Relaxed structures from a DFT study of N on O's site in amorphous InGaZnO4 (cooled at 270 K/ps)

They can include metastable forms and reference structures, such as a clean host or a free molecule. Learned potentials proposed many of the starting structures, and made any amorphous part.

A periodic cell (24 Ga, 24 In, 96 O and 24 Zn atoms), relaxed in r2SCAN:
168
Lattice="12.9055 0 0 0 12.9055 0 0 0 12.9055" pbc="T T T"
O 6.084 9.544 0.032
O 3.07 9.572 0.136
O 0.707 0.856 0.2
In 9.948 7.553 0.402
O 4.473 4.658 0.565
Zn 1.112 11.687 0.614
Ga 4.154 2.86 0.671
In 3.219 6.248 0.761
O 12.574 10.537 0.802
O 10.785 5.571 0.888
O 5.535 12.321 0.902
O 9.166 11.171 1.118
O 7.997 3.971 1.207
O 1.426 4.985 1.26
In 12.83 6.517 1.286
In 9.389 0.388 1.393
O 10.52 2.333 1.435
O 8.312 8.421 1.364
Ga 1.514 1.29 1.829
O 5.609 2.474 1.847
Zn 9.809 4.145 1.785
O 1.827 7.617 1.791
Ga 3.111 9.01 1.848
O 11.386 7.956 1.896
In 6.305 8.629 1.972
O 4.472 7.543 2.052
O 3.035 2.378 2.236
O 1.961 12.476 2.2
Ga 6.879 3.606 2.543
Zn 12.176 9.689 2.459
O 0.397 2.516 2.625
Zn 8.973 9.945 2.672
Zn 6.322 11.965 2.672
O 11.02 12.886 2.813
O 7.921 0.211 2.93
O 3.756 10.121 3.061
In 1.794 3.964 3.164
O 7.036 10.204 3.228
In 11.445 1.944 3.334
Zn 10.691 6.777 3.361
In 4.8 1.711 3.541
O 9.412 5.232 3.479
O 6.396 5.102 3.571
O 0.668 9.383 3.731
O 12.66 6.414 3.776
O 10.561 10.116 3.82
O 2.769 5.637 3.933
In 2.776 11.703 3.941
In 4.744 6.506 4.007
In 1.627 7.528 4.03
O 6.561 7.625 3.964
O 4.844 12.63 3.971
O 6.951 2.555 4.151
Ga 7.954 6.3 4.15
O 9.611 2.339 4.285
O 9.212 7.742 4.295
Ga 10.974 11.853 4.315
Ga 8.219 1.097 4.519
O 12.716 11.714 4.941
O 3.53 7.93 5.025
O 2.157 0.424 5.133
O 4.365 2.887 5.142
O 11.652 4.455 5.25
O 12.385 1.777 5.271
O 1.758 3.485 5.293
In 6.857 9.296 5.252
In 9.642 4.068 5.426
Ga 0.401 9.908 5.504
O 9.906 12.81 5.517
In 6.159 3.951 5.594
Ga 12.384 6.24 5.678
O 2.17 10.559 5.75
O 7.995 5.353 5.84
In 10.19 8.859 5.763
O 5.211 10.428 5.849
Zn 5.53 12.332 5.815
Ga 0.491 0.247 5.874
O 7.282 0.354 5.991
Zn 2.942 1.977 5.97
Zn 2.858 5 6.045
O 4.834 5.566 5.979
O 0.776 7.831 5.987
Ga 3.628 9.491 5.958
Ga 0.056 3.439 6.067
O 8.533 10.069 6.188
O 10.862 6.902 6.546
Zn 10.898 1.303 6.595
O 11.838 9.749 6.636
O 0.654 5.264 6.805
O 6.686 7.893 6.948
O 9.805 2.793 7.121
In 8.803 11.925 7.107
O 6.631 3.053 7.346
O 4.902 0.409 7.419
O 12.457 0.378 7.45
Zn 8.257 6.404 7.457
In 4.869 6.992 7.592
Zn 1.592 7.238 7.624
O 2.271 1.48 7.713
O 3.735 8.833 7.73
Ga 6.52 1.286 7.862
O 12.681 3.08 7.908
O 3.074 5.977 7.946
Zn 11.229 6.973 8.444
Ga 3.462 0.304 8.535
O 8.889 7.914 8.509
O 10.248 11.528 8.527
Zn 11.535 10.079 8.561
O 7.604 12.846 8.567
Ga 0.109 4.853 8.664
Ga 7.18 8.606 8.746
O 6.312 10.343 8.761
Ga 1.087 2.212 8.914
O 8.197 4.979 8.883
Ga 4.45 10.069 8.908
O 3.16 11.425 8.907
O 0.391 6.665 9.003
In 9.97 3.312 9.098
Zn 6.507 3.897 9.143
O 11.24 5.035 9.362
O 5.842 7.427 9.444
In 11.724 12.879 9.36
O 11.393 8.461 9.623
O 6.262 1.972 9.65
O 1.417 3.93 9.738
Zn 2.967 5.206 9.726
O 12.658 11.118 9.842
O 10.303 1.394 9.85
Ga 6.954 11.753 9.888
O 4.596 4.163 10.039
O 0.616 1.036 10.228
O 3.323 1.21 10.15
In 1.668 10.848 10.347
Zn 9.614 8.422 10.384
Ga 4.702 2.347 10.526
O 1.662 8.822 10.464
Zn 0.07 7.774 10.629
Ga 8.37 5.383 10.685
O 4.449 9.6 10.7
O 7.569 8.847 10.766
O 9.414 3.837 11.148
O 8.325 11.632 11.077
O 5.641 12.291 11.1
Zn 9.278 0.42 11.165
Ga 5.828 8.364 11.23
O 6.894 4.608 11.373
O 9.499 6.622 11.401
Zn 3.075 8.173 11.508
Ga 1.94 0.983 11.585
O 2.51 5.88 11.583
In 11.128 5.047 11.673
Zn 5.135 5.253 11.691
O 2.423 12.041 11.934
O 12.35 3.413 12.024
In 1.313 4.22 12.053
O 12.603 6.541 12.075
O 4.731 7.142 12.068
O 10.086 9.321 12.134
O 5.246 2.051 12.256
O 2.639 2.594 12.357
Zn 7.839 3.149 12.378
O 10.708 0.089 12.52
Ga 6.261 0.513 12.51
In 8.123 10.111 12.511
In 4.47 11.03 12.45
O 7.986 1.186 12.603
Zn 11.798 1.727 12.81
Zn 10.946 11.029 12.873

A periodic cell (24 Ga, 24 In, 96 O and 24 Zn atoms), relaxed in r2SCAN:
168
Lattice="12.9055 0 0 0 12.9055 0 0 0 12.9055" pbc="T T T"
O 0.835 1.264 0.14
In 10.167 7.627 0.118
Zn 11.023 11.09 0.106
O 5.937 9.621 0.163
Ga 4.234 2.914 0.628
O 4.599 4.702 0.598
In 3.204 6.212 0.604
O 10.602 5.552 0.74
O 12.636 10.595 0.939
Zn 1.471 11.267 0.926
O 1.476 4.85 1.013
O 5.528 12.508 1.005
O 9.113 11.216 1.06
O 8.017 3.637 1.222
In 12.872 6.423 1.18
O 8.414 8.471 1.173
In 9.389 0.429 1.377
O 10.552 2.337 1.492
O 3.213 10.366 1.47
Zn 9.759 4.162 1.734
O 1.87 7.521 1.659
Ga 1.476 1.446 1.837
O 5.516 2.382 1.87
O 4.564 7.53 1.854
O 11.387 7.847 1.9
In 6.436 8.582 1.938
O 2.953 2.564 2.24
Ga 3.097 8.768 2.291
O 1.872 12.643 2.279
Ga 6.749 3.617 2.443
Zn 12.163 9.561 2.455
Zn 9.015 9.959 2.599
Zn 6.35 11.984 2.682
O 0.337 2.519 2.8
O 7.869 0.291 2.865
O 10.884 12.897 2.95
In 1.515 4.199 3.142
O 12.901 5.725 3.186
O 7.069 10.219 3.186
In 11.374 1.936 3.387
O 6.347 5.159 3.401
Zn 10.764 6.659 3.39
O 9.403 5.143 3.497
In 4.553 1.849 3.584
O 0.768 9.294 3.647
In 4.672 6.588 3.804
O 10.614 10.117 3.762
O 6.529 7.644 3.917
O 2.705 5.753 4.038
Ga 7.925 6.295 4.038
In 2.733 12.057 3.994
O 4.775 12.72 3.98
O 6.795 2.648 4.122
O 3.59 8.495 4.099
In 1.081 7.271 4.177
O 9.113 7.737 4.23
Ga 7.925 1.185 4.437
Ga 11.037 11.803 4.391
O 9.537 2.154 4.564
O 12.842 11.803 4.904
O 11.849 7.375 4.95
O 4.184 3.178 5.127
O 2.082 0.759 5.157
In 6.958 9.246 5.256
O 12.187 1.828 5.419
Ga 0.62 9.982 5.386
O 1.536 3.725 5.484
In 9.398 4.021 5.485
In 6.065 4.1 5.52
O 11.397 4.544 5.548
In 10.337 8.806 5.588
O 2.338 10.799 5.553
O 7.847 5.375 5.735
O 5.207 10.298 5.657
O 4.904 5.866 5.808
Ga 3.499 9.383 5.771
Zn 5.543 12.178 5.822
O 7.263 0.326 5.922
Ga 0.441 0.371 5.9
Zn 3.006 5.018 5.945
O 10.228 12.516 5.905
O 1.66 8.253 6.012
Zn 2.827 2.243 6.108
O 8.69 10.035 6.065
Ga 12.767 3.494 6.191
Ga 11.655 6.205 6.343
Zn 10.429 1.412 6.378
O 12.055 9.71 6.474
O 6.671 3.008 7.126
O 0.32 5.734 7.139
O 6.836 7.94 7.102
O 10.166 6.915 7.151
O 9.686 2.887 7.286
Zn 8.224 6.559 7.299
In 9.042 11.598 7.349
O 5.029 0.301 7.402
O 3.784 8.822 7.539
In 4.958 7.025 7.598
Zn 1.689 7.25 7.632
O 0.203 0.532 7.692
Ga 6.666 1.214 7.684
O 3.211 5.8 7.81
O 2.67 1.779 7.935
O 12.575 3.178 8.011
Zn 12.15 9.96 8.337
Ga 3.6 0.25 8.543
O 7.817 12.82 8.507
O 10.593 11.271 8.733
Ga 1.042 2.08 8.765
O 8.958 8.753 8.834
O 6.344 10.471 8.805
O 3.258 11.344 8.794
Zn 6.554 3.856 8.878
Ga 0.256 5.128 8.925
O 7.605 5.508 8.855
Ga 4.547 9.937 8.896
Ga 7.175 8.737 9.051
In 10.536 3.156 9.151
Zn 10.287 7.232 9.178
O 1.155 6.774 9.436
O 5.415 8.002 9.402
In 12.085 12.723 9.392
O 6.404 1.95 9.478
Zn 3.086 4.816 9.514
O 11.393 5.168 9.467
O 11.588 8.576 9.541
O 0.254 10.991 9.647
O 1.422 3.822 9.69
O 10.595 1.194 9.825
Ga 7.028 11.85 9.888
O 4.785 4.07 9.998
Zn 10.002 9.88 10.091
O 3.639 0.911 10.28
O 0.807 1.032 10.28
Ga 4.891 2.24 10.498
In 2.086 10.674 10.474
Ga 8.288 5.438 10.567
Zn 0.005 8.032 10.748
O 9.344 3.83 10.82
O 4.247 9.91 10.845
Zn 2.604 7.282 10.857
O 8.567 11.435 10.855
O 7.256 8.733 11.004
Zn 9.444 0.322 11.133
O 9.584 6.654 11.055
O 1.655 8.848 11.277
O 5.909 12.271 11.274
Ga 5.47 8.539 11.4
O 2.594 5.455 11.489
Ga 2.121 0.882 11.608
In 11.039 5.063 11.624
O 7.017 4.859 11.679
Zn 5.174 5.235 11.651
O 12.252 3.411 11.876
O 4.439 7.108 11.859
In 1.345 3.853 11.996
O 10.213 9.512 12.037
O 12.277 6.818 12.12
O 2.492 11.979 12.135
O 5.594 2.219 12.219
O 2.962 2.512 12.203
Zn 7.758 3.142 12.272
O 8.153 1.132 12.52
In 8.114 10.036 12.463
O 10.798 0.1 12.577
Ga 6.39 0.574 12.608
In 4.468 11.145 12.707
Zn 11.827 1.751 12.808

A periodic cell (24 Ga, 24 In, 96 O and 24 Zn atoms), relaxed in r2SCAN:
168
Lattice="12.9055 0 0 0 12.9055 0 0 0 12.9055" pbc="T T T"
O 0.516 0.781 0.132
In 10.166 7.608 0.127
O 5.919 9.681 0.227
In 4.167 11.11 0.211
Zn 10.844 11.13 0.151
In 3.124 6.417 0.509
O 4.39 4.712 0.623
Ga 4.179 2.903 0.778
O 10.626 5.539 0.783
Zn 0.858 11.817 0.79
O 1.545 4.944 0.953
O 12.439 10.551 0.973
In 12.889 6.419 1.106
O 8.985 11.259 1.057
O 5.441 12.505 1.058
O 7.9 3.895 1.163
O 8.381 8.448 1.212
In 9.264 0.468 1.368
Ga 1.565 1.566 1.536
O 10.403 2.374 1.452
O 1.758 7.713 1.635
Zn 9.675 4.215 1.759
O 4.466 7.633 1.858
O 11.358 7.803 1.942
O 5.566 2.496 1.972
In 6.382 8.605 1.973
O 1.898 12.769 2.143
O 3.475 10.521 2.194
O 3.001 2.575 2.394
Ga 3.022 8.798 2.431
O 0.305 2.547 2.501
Ga 6.779 3.741 2.55
Zn 12.109 9.498 2.508
Zn 9.051 9.946 2.526
Zn 6.373 12.076 2.711
O 7.812 0.47 2.908
O 10.805 12.882 2.912
In 1.539 4.16 2.974
O 12.851 5.688 3.114
O 7.133 10.303 3.124
In 11.399 1.914 3.235
O 6.435 5.399 3.256
Zn 10.953 6.479 3.424
O 9.415 5.256 3.594
In 4.648 1.924 3.691
O 2.725 5.711 3.687
In 4.657 6.51 3.748
O 0.711 9.27 3.728
O 10.552 10.098 3.832
In 2.834 12.014 3.76
O 6.334 7.778 3.988
O 4.832 12.768 3.986
Ga 7.841 6.359 4.149
In 1.069 7.23 4.065
O 3.321 8.289 4.225
O 6.847 2.894 4.264
Ga 10.915 11.821 4.375
Ga 7.919 1.375 4.496
O 9.606 2.263 4.538
O 8.809 7.908 4.527
O 12.743 11.837 4.888
O 11.781 7.421 4.958
O 2.137 0.644 5.134
In 7.21 9.372 5.055
O 12.24 1.817 5.243
O 1.59 3.726 5.297
Ga 0.584 10.177 5.323
O 4.312 3.028 5.355
O 2.397 10.719 5.417
In 9.504 4.149 5.531
Ga 3.77 9.475 5.551
O 5.411 10.323 5.615
O 11.575 4.789 5.717
Zn 2.704 5.331 5.704
In 10.356 8.761 5.736
Ga 0.48 0.382 5.844
O 7.79 5.38 5.829
O 4.618 5.874 5.795
Zn 5.594 12.244 5.767
O 7.291 0.338 5.897
Ga 12.8 3.465 5.932
O 10.218 12.51 5.942
Zn 2.777 2.213 6.066
In 5.954 4.101 6.059
O 1.317 6.728 6.074
Zn 10.474 1.412 6.283
O 8.748 10.032 6.261
Ga 12.031 6.438 6.534
O 12.373 9.533 6.628
O 7.168 2.832 7.181
O 10.046 2.961 7.189
O 10.272 7.009 7.225
O 3.794 8.713 7.211
O 5.078 0.162 7.47
Zn 8.39 6.35 7.475
In 9.095 11.629 7.479
O 0.184 0.553 7.639
Ga 6.664 1.158 7.704
O 0.06 3.25 7.73
In 4.897 6.811 7.746
O 6.862 7.511 7.835
O 2.767 1.714 7.927
Zn 1.653 7.476 7.898
O 5.225 4.693 8.121
O 12.876 6.386 8.216
O 3.031 6.239 8.538
Ga 4.524 9.84 8.54
Zn 12.357 9.944 8.507
Ga 3.671 0.194 8.637
O 7.78 12.813 8.588
Ga 1.122 2.019 8.691
O 6.319 10.374 8.763
O 10.698 11.283 8.78
Ga 0.093 4.704 8.895
O 8.442 4.896 8.871
O 3.381 11.248 8.904
Zn 6.722 3.782 8.967
Zn 3.436 4.417 9.024
O 9.031 8.935 8.969
In 9.986 3.159 9.215
Zn 10.304 7.403 9.223
Ga 7.259 8.748 9.173
In 12.042 12.809 9.4
O 6.074 1.974 9.46
O 4.734 8.326 9.606
O 1.542 3.828 9.651
O 11.37 4.666 9.677
O 1.686 8.505 9.684
O 11.672 8.63 9.741
O 10.392 1.183 9.765
O 0.327 11.133 9.787
Ga 6.918 11.78 9.885
Zn 10.123 9.971 10.207
O 0.653 1.163 10.258
Zn 3.111 7.182 10.343
O 3.419 0.883 10.364
In 2.131 10.483 10.496
Ga 4.696 2.202 10.629
Ga 8.422 5.281 10.693
Zn 0.193 7.734 10.689
O 3.931 3.879 10.799
O 8.457 11.392 10.869
O 7.043 8.659 11.016
Zn 9.322 0.285 11.126
O 6.844 4.488 11.131
O 9.583 6.611 11.078
O 5.747 12.208 11.202
O 9.368 3.695 11.256
O 1.942 6.188 11.548
Ga 5.244 8.63 11.517
Ga 1.892 0.776 11.616
O 3.649 9.643 11.728
In 1.668 4.077 11.828
In 11.159 4.915 11.751
Zn 5.198 5.103 11.792
O 4.574 6.943 11.884
O 12.561 3.457 12.133
O 12.161 6.904 12.114
O 10.09 9.517 12.11
O 2.302 11.905 12.177
O 5.371 2.096 12.342
Zn 7.733 3.053 12.349
O 7.984 1.073 12.516
In 8.001 9.996 12.469
O 10.658 0.144 12.569
Ga 6.233 0.46 12.557
O 2.564 2.255 12.75
Zn 11.765 1.807 12.774

A periodic cell (24 Ga, 24 In, 1 N, 95 O and 24 Zn atoms, charge +1), relaxed in r2SCAN:
168
Lattice="12.9055 0 0 0 12.9055 0 0 0 12.9055" pbc="T T T"
O 10.713 0.137 0.004
O 0.664 0.822 0.153
In 10.008 7.665 0.226
In 4.287 11.112 0.193
In 3.161 6.447 0.279
O 5.919 9.684 0.255
O 4.386 4.765 0.402
Zn 10.773 11.101 0.359
Ga 4.082 2.953 0.62
O 10.383 5.641 0.657
Zn 0.894 11.719 0.698
O 1.461 5.062 0.838
O 7.694 4.059 1.037
In 0.118 6.797 1.046
O 12.431 10.51 1.021
O 1.859 7.96 1.093
O 8.881 11.348 1.148
O 5.432 12.581 1.124
O 8.261 8.567 1.337
In 9.258 0.549 1.548
Zn 9.495 4.297 1.678
O 10.081 2.484 1.827
O 4.445 7.602 1.802
Ga 1.206 1.369 1.851
O 11.315 7.872 1.939
O 5.327 2.704 1.984
In 6.242 8.77 2.113
O 2.758 2.376 2.152
O 3.521 10.458 2.178
Ga 2.935 8.734 2.337
Ga 6.598 3.928 2.442
O 1.442 12.561 2.414
O 0.077 2.569 2.646
Zn 12.074 9.545 2.603
Zn 8.862 10.076 2.636
In 1.402 4.218 2.759
Zn 6.333 12.218 2.811
O 7.716 0.646 2.971
O 0.074 5.951 2.981
O 10.733 0.043 3.187
O 6.504 5.68 3.155
Zn 11.046 6.397 3.246
O 6.996 10.398 3.341
O 9.542 5.281 3.412
In 11.134 2.062 3.513
O 3.281 4.798 3.512
In 4.556 6.456 3.63
In 4.291 2.263 3.663
In 2.924 12.042 3.664
O 10.469 10.08 3.855
O 4.757 0.113 4.019
O 0.46 9.108 3.956
Ga 8.064 6.057 4.113
O 2.846 7.92 4.058
O 6.628 3.09 4.209
O 5.354 8.428 4.267
Ga 7.758 1.589 4.531
O 8.312 7.844 4.457
Ga 10.915 11.768 4.541
In 0.847 7.116 4.558
O 0.774 4.13 4.895
O 9.418 2.327 5.017
O 11.573 7.256 5.106
O 2.634 10.584 5.104
O 2.167 0.639 5.183
Ga 3.859 9.18 5.235
O 12.738 11.726 5.188
In 6.931 9.289 5.346
O 12.102 1.752 5.434
In 10.018 8.613 5.433
Ga 0.836 10.169 5.405
Zn 3.022 4.83 5.539
O 4.084 3.075 5.576
O 4.703 5.915 5.674
Zn 5.575 12.275 5.716
N 1.182 5.329 5.785
O 7.814 5.321 5.825
Ga 0.498 0.415 5.904
O 7.153 0.473 5.874
In 5.924 4.174 6.011
Ga 12.444 3.473 6.081
O 8.671 10.001 6.14
O 10.182 12.268 6.137
O 5.253 10.41 6.156
O 11.043 4.651 6.281
Zn 3.442 1.446 6.366
Zn 10.329 1.166 6.459
In 9.082 3.816 6.662
Ga 11.568 6.362 6.761
O 3.581 8.622 6.986
O 0.527 9.278 6.971
O 7.177 2.892 7.139
Zn 8.163 6.572 7.34
O 10.024 7.277 7.29
O 4.968 0.366 7.352
O 6.796 7.915 7.418
In 4.84 6.931 7.607
O 0.374 0.586 7.723
Ga 6.763 1.136 7.68
In 9.131 11.275 7.694
O 10.007 2.381 7.836
O 0.057 3.279 7.807
Zn 1.702 7.898 7.852
O 5.304 4.858 8.008
O 0.061 6.567 7.964
Ga 4.631 10.018 8.028
O 2.921 1.757 8.168
O 2.953 6.346 8.411
O 8.408 5.028 8.547
Zn 12.514 9.908 8.557
O 7.93 12.832 8.553
Ga 1.228 2.104 8.728
Ga 0.314 4.925 8.733
O 6.341 10.669 8.714
O 3.404 11.239 8.739
Ga 3.755 0.149 8.761
O 10.91 11.27 8.828
Zn 3.479 4.513 8.88
O 8.894 9.356 8.921
Zn 6.619 3.808 8.997
Ga 7.078 8.965 9.058
Zn 10.065 7.675 9.258
O 4.978 8.517 9.251
O 6.16 1.898 9.392
In 12.3 12.733 9.443
In 10.763 2.957 9.614
O 1.641 3.93 9.571
O 11.605 4.862 9.641
O 11.608 8.686 9.733
O 1.728 8.532 9.797
O 0.448 11.061 9.946
Ga 7.044 11.919 9.931
Zn 3.051 7.109 10.225
O 0.852 1.197 10.307
Zn 10.189 10.094 10.323
O 10.934 1.087 10.439
Ga 8.57 5.231 10.383
O 3.667 0.693 10.508
O 4.253 3.906 10.482
In 2.313 10.496 10.454
Ga 4.781 2.178 10.595
Zn 0.158 7.845 10.701
O 6.978 4.505 10.937
O 9.531 6.683 10.891
O 7.063 8.786 10.934
O 8.59 11.47 10.913
O 9.499 3.753 11.132
Ga 5.276 8.663 11.318
Zn 9.429 0.251 11.405
O 1.868 6.15 11.424
O 5.96 12.169 11.365
Zn 5.308 5.114 11.624
O 4.567 6.966 11.569
O 3.798 9.707 11.624
Ga 2.079 0.811 11.678
In 11.181 5.127 11.729
In 1.498 4.096 11.759
O 12.404 3.427 11.936
O 12.105 7.049 12.124
O 10.004 9.544 12.197
O 5.459 2.156 12.324
O 2.694 2.468 12.344
Zn 7.767 3.131 12.266
O 2.395 11.903 12.266
Zn 11.902 1.601 12.356
In 7.925 10.091 12.511
O 8.054 1.17 12.589
Ga 6.304 0.536 12.659

A periodic cell (24 Ga, 24 In, 1 N, 95 O and 24 Zn atoms, charge +1), relaxed in HSE06:
168
Lattice="12.9055 0 0 0 12.9055 0 0 0 12.9055" pbc="T T T"
O 10.714 0.148 0.015
O 0.681 0.832 0.163
In 10.017 7.659 0.215
In 4.284 11.114 0.202
In 3.177 6.438 0.285
O 5.94 9.726 0.26
O 4.401 4.772 0.4
Zn 10.78 11.107 0.369
Ga 4.089 2.969 0.613
O 10.325 5.644 0.617
Zn 0.909 11.736 0.714
O 1.476 5.068 0.848
In 0.148 6.798 1.032
O 12.438 10.531 1.04
O 7.692 4.043 1.059
O 1.887 7.945 1.101
O 8.89 11.35 1.143
O 5.433 12.584 1.1
O 8.264 8.562 1.33
In 9.259 0.553 1.551
Zn 9.489 4.3 1.691
O 4.475 7.617 1.809
Ga 1.227 1.389 1.852
O 10.076 2.479 1.858
O 11.336 7.867 1.904
O 5.318 2.714 1.985
In 6.255 8.775 2.082
O 2.767 2.396 2.171
O 3.505 10.467 2.169
Ga 2.964 8.734 2.333
O 1.468 12.587 2.42
Ga 6.588 3.929 2.452
Zn 12.079 9.534 2.605
Zn 8.868 10.075 2.621
O 0.091 2.574 2.656
In 1.4 4.232 2.759
Zn 6.334 12.223 2.784
O 7.724 0.635 2.972
O 0.072 5.964 2.958
O 10.733 0.027 3.199
O 6.497 5.673 3.17
Zn 11.051 6.413 3.233
O 6.997 10.393 3.32
O 9.537 5.313 3.403
In 11.156 2.032 3.501
O 3.247 4.883 3.489
In 4.311 2.213 3.647
In 4.568 6.479 3.637
In 2.908 12.029 3.682
O 10.46 10.065 3.866
O 4.742 0.094 4.01
O 0.447 9.101 3.981
Ga 8.056 6.057 4.117
O 2.852 7.94 4.052
O 6.625 3.078 4.205
O 5.356 8.444 4.271
Ga 7.759 1.584 4.528
In 0.851 7.118 4.524
O 8.291 7.842 4.474
Ga 10.919 11.748 4.547
O 0.749 4.187 4.889
O 9.419 2.317 5.006
O 11.561 7.259 5.102
O 2.632 10.571 5.106
O 2.16 0.61 5.21
Ga 3.866 9.178 5.244
O 12.736 11.712 5.209
In 6.934 9.336 5.296
O 12.111 1.752 5.422
In 9.996 8.592 5.437
Ga 0.838 10.157 5.424
O 4.076 3.074 5.522
Zn 3.021 4.853 5.498
N 1.173 5.36 5.745
O 4.711 5.916 5.67
Zn 5.559 12.286 5.729
O 7.813 5.301 5.819
Ga 0.491 0.404 5.921
O 7.144 0.474 5.867
In 5.912 4.166 6
Ga 12.445 3.473 6.063
O 10.176 12.251 6.133
O 8.659 9.972 6.162
O 5.266 10.41 6.158
O 11.039 4.636 6.286
Zn 10.331 1.157 6.429
Zn 3.429 1.475 6.365
In 9.075 3.796 6.641
Ga 11.573 6.349 6.742
O 3.606 8.616 6.988
O 0.542 9.276 6.992
O 7.169 2.887 7.112
Zn 8.167 6.538 7.341
O 10.025 7.259 7.28
O 4.962 0.384 7.354
O 6.793 7.858 7.51
In 4.837 6.919 7.614
O 0.334 0.598 7.733
Ga 6.763 1.137 7.674
In 9.146 11.267 7.693
O 9.996 2.366 7.814
O 0.112 3.29 7.763
Zn 1.687 7.881 7.88
O 5.283 4.844 7.987
O 0.03 6.538 7.985
Ga 4.634 10.003 8.039
O 2.894 1.735 8.161
O 2.957 6.353 8.423
O 8.412 4.988 8.549
O 7.917 12.803 8.533
Zn 12.526 9.927 8.573
Ga 1.217 2.104 8.736
Ga 0.287 4.895 8.74
O 6.34 10.637 8.726
O 3.419 11.242 8.749
Ga 3.754 0.153 8.76
O 10.914 11.287 8.834
Zn 3.459 4.519 8.899
O 8.909 9.366 8.92
Zn 6.615 3.82 8.982
Ga 7.104 8.954 9.064
Zn 10.086 7.677 9.24
O 4.925 8.517 9.274
O 6.172 1.911 9.38
In 12.3 12.74 9.455
In 10.675 2.934 9.604
O 1.621 3.923 9.59
O 11.599 4.78 9.663
O 11.608 8.704 9.74
O 1.716 8.543 9.824
O 0.471 11.086 9.944
Ga 7.05 11.899 9.922
Zn 3.047 7.125 10.239
O 0.847 1.2 10.316
Zn 10.185 10.097 10.324
O 10.933 1.091 10.443
Ga 8.572 5.228 10.379
O 3.664 0.72 10.497
O 4.267 3.905 10.476
In 2.325 10.505 10.454
Ga 4.8 2.182 10.588
Zn 0.139 7.862 10.713
O 6.979 4.52 10.934
O 9.541 6.674 10.858
O 7.054 8.793 10.931
O 8.585 11.467 10.925
O 9.484 3.746 11.137
Ga 5.261 8.673 11.275
O 5.956 12.207 11.325
Zn 9.426 0.249 11.426
O 1.904 6.131 11.445
Zn 5.305 5.131 11.612
O 4.571 6.983 11.587
O 3.807 9.73 11.629
Ga 2.088 0.821 11.679
In 11.175 5.101 11.734
In 1.495 4.1 11.777
O 12.42 3.451 12.017
O 12.119 7.007 12.124
O 10.005 9.535 12.205
O 5.465 2.162 12.319
Zn 7.745 3.14 12.277
O 2.406 11.915 12.262
Zn 11.92 1.606 12.354
O 2.694 2.478 12.357
In 7.936 10.083 12.511
Ga 6.304 0.538 12.639
O 8.051 1.17 12.599
